Relaxed surfaces of AlBS3 (Cc)

Miller indices refer to the conventional cell with roughly a = 10.1 Å, b = 5.8 Å, c = 5.5 Å, beta = 90.5°. A slab's termination, or an adsorbate's site, needn't be the most stable one. Unless it was free, the lattice is the bulk crystal's, which may come from another functional.

A (110) slab (6 Al, 6 B and 18 S atoms), relaxed in r2SCAN+rVV10 with the first 10 atoms held:
30
Lattice="5.6252 0 0 0.0256 6.0216 0 0 0 28.1138" pbc="T T F"
S 4.965 1.124 12.203
Al 2.699 1.038 12.408
S 2.031 4.986 12.625
Al 5.512 2.091 14.212
S 2.153 2.312 14.238
B 2.647 4.214 14.194
S 4.679 4.226 14.289
S 1.866 5.081 15.755
B 5.459 5.158 15.812
S 4.818 0.882 15.911
S 4.932 4.4 6.684
S 2.164 1.921 7.45
Al 3.472 3.576 8.063
Al 0.101 4.982 8.607
B 2.675 1.022 8.979
S 4.743 1.002 9.057
S 2.217 5.214 9.155
S 4.742 3.714 10.252
S 1.869 1.994 10.525
B 5.496 1.979 10.497
S 4.955 4.2 17.467
Al 2.681 4.088 17.65
S 2.052 1.99 17.726
B 2.489 1.291 19.375
Al 5.515 5.155 19.493
S 2.136 5.381 19.474
S 4.571 1.198 19.63
B 5.613 2.4 20.551
S 1.748 2.163 20.89
S 4.789 3.895 21.157

A (010) slab (8 Al, 8 B and 24 S atoms), relaxed in r2SCAN+rVV10:
40
Lattice="5.6252 0 0 0.0513 10.4012 0 0 0 26.8307" pbc="T T F"
S 2.13 10.265 7.138
S 4.859 2.529 7.702
S 4.505 8.274 7.917
B 2.803 8.953 8.157
Al 3.461 1.037 8.432
S 1.708 8.374 9.518
B 5.347 8.677 9.563
Al 0.056 2.046 9.659
S 2.099 4.904 9.897
S 2.18 1.828 10.222
S 4.76 10.384 10.21
Al 2.685 6.781 10.849
S 4.912 7.184 10.813
B 2.694 3.521 10.992
S 4.717 3.56 11.127
S 1.894 3.582 12.786
B 5.479 3.553 12.894
S 2.105 10.187 12.904
Al 5.525 6.908 13.017
S 2.176 7.051 13.071
Al 2.687 1.708 13.814
S 4.963 1.85 13.76
S 4.892 4.986 13.927
B 2.692 8.753 13.937
S 4.733 8.783 14.045
S 1.93 8.76 15.704
B 5.532 8.721 15.839
Al 5.472 1.58 15.982
S 2.073 1.983 16.017
S 1.921 5.184 16.62
S 5.019 7.029 16.609
S 4.937 10.104 16.934
Al 2.894 7.246 17.172
S 4.495 3.173 17.313
B 2.509 3.477 17.268
Al 0.674 6.238 18.399
B 5.59 3.753 18.674
S 1.667 3.073 18.913
S 2.072 7.729 19.129
S 4.917 5.064 19.693

A (110) slab (12 Al, 12 B and 36 S atoms), relaxed in r2SCAN+rVV10 with the first 26 atoms held:
60
Lattice="6.0216 0 0 -0.0479 11.2503 0 0 0 29.8053" pbc="T T F"
S 4.967 3.754 12.203
S 4.943 9.379 12.203
B 5.058 0.162 12.26
B 5.034 5.787 12.26
S 0.78 0.785 12.359
S 0.757 6.41 12.359
S 4.083 0.652 13.894
S 4.059 6.277 13.894
Al 3.987 2.918 14.1
Al 3.963 8.543 14.1
S 1.911 3.602 14.316
S 1.887 9.227 14.316
Al 5.052 0.109 15.903
B 1.141 2.983 15.886
S 5.259 3.469 15.929
Al 5.028 5.735 15.903
B 1.117 8.609 15.886
S 5.235 9.094 15.929
S 1.162 0.951 15.98
S 1.138 6.576 15.98
S 2.005 3.767 17.446
S 1.981 9.392 17.446
B 2.097 0.175 17.503
B 2.073 5.8 17.503
S 3.841 0.798 17.602
S 3.817 6.423 17.602
S 1.96 1.906 6.873
S 1.825 9.864 6.946
B 1.545 0.268 7.537
S 1.425 6.355 8.411
Al 1.053 8.526 8.637
Al 0.972 2.668 8.757
S 4.968 3.605 9.013
S 4.868 8.994 8.973
S 0.57 0.455 9.114
S 2.225 3.499 10.537
Al 1.877 5.806 10.488
B 4.11 3.032 10.556
B 4.101 8.524 10.584
S 2.215 9.014 10.652
Al 1.948 11.231 10.741
S 4.05 0.959 10.804
S 4.086 6.522 10.773
S 1.065 6.338 19.147
S 1.401 0.623 19.255
Al 1.048 2.908 19.355
S 4.969 3.536 19.4
Al 1.199 8.577 19.381
S 5.139 9.351 19.766
Al 3.626 0.073 19.938
B 4.002 8.35 20.709
B 4.3 3.042 21.082
S 4.045 6.552 21.063
S 2.521 9.368 21.073
S 2.291 3.456 21.209
Al 1.931 5.653 21.153
S 4.496 1.217 21.586
B 5.33 5.739 22.147
S 5.141 4.021 22.558
S 0.719 6.748 22.657

A (100) slab (6 Al, 6 B and 18 S atoms), relaxed in r2SCAN+rVV10 with the first 10 atoms held:
30
Lattice="5.6252 0 0 0 6.0707 0 0 0 27.8944" pbc="T T F"
S 4.965 1.857 12.161
S 2.153 4.213 12.161
Al 2.699 1.991 12.338
Al 5.512 4.08 12.338
S 2.005 1.133 14.238
S 4.818 4.938 14.238
B 2.621 2.099 15.697
S 4.653 2.187 15.734
S 1.841 3.884 15.734
B 5.434 3.972 15.697
S 2.242 1.297 6.514
S 5.054 4.774 6.514
Al 0.768 0.077 7.517
Al 3.581 5.994 7.517
S 4.967 1.508 8.8
S 2.154 4.563 8.8
B 5.442 0.871 10.499
B 2.63 5.2 10.499
S 1.857 0.892 10.584
S 4.67 5.178 10.584
S 2.123 1.183 17.35
S 4.936 4.888 17.35
Al 5.489 1.044 17.549
Al 2.676 5.026 17.549
S 4.791 1.76 19.49
S 1.978 4.311 19.49
B 5.413 0.504 20.665
B 2.601 5.567 20.665
S 1.51 0.688 21.421
S 4.323 5.383 21.421
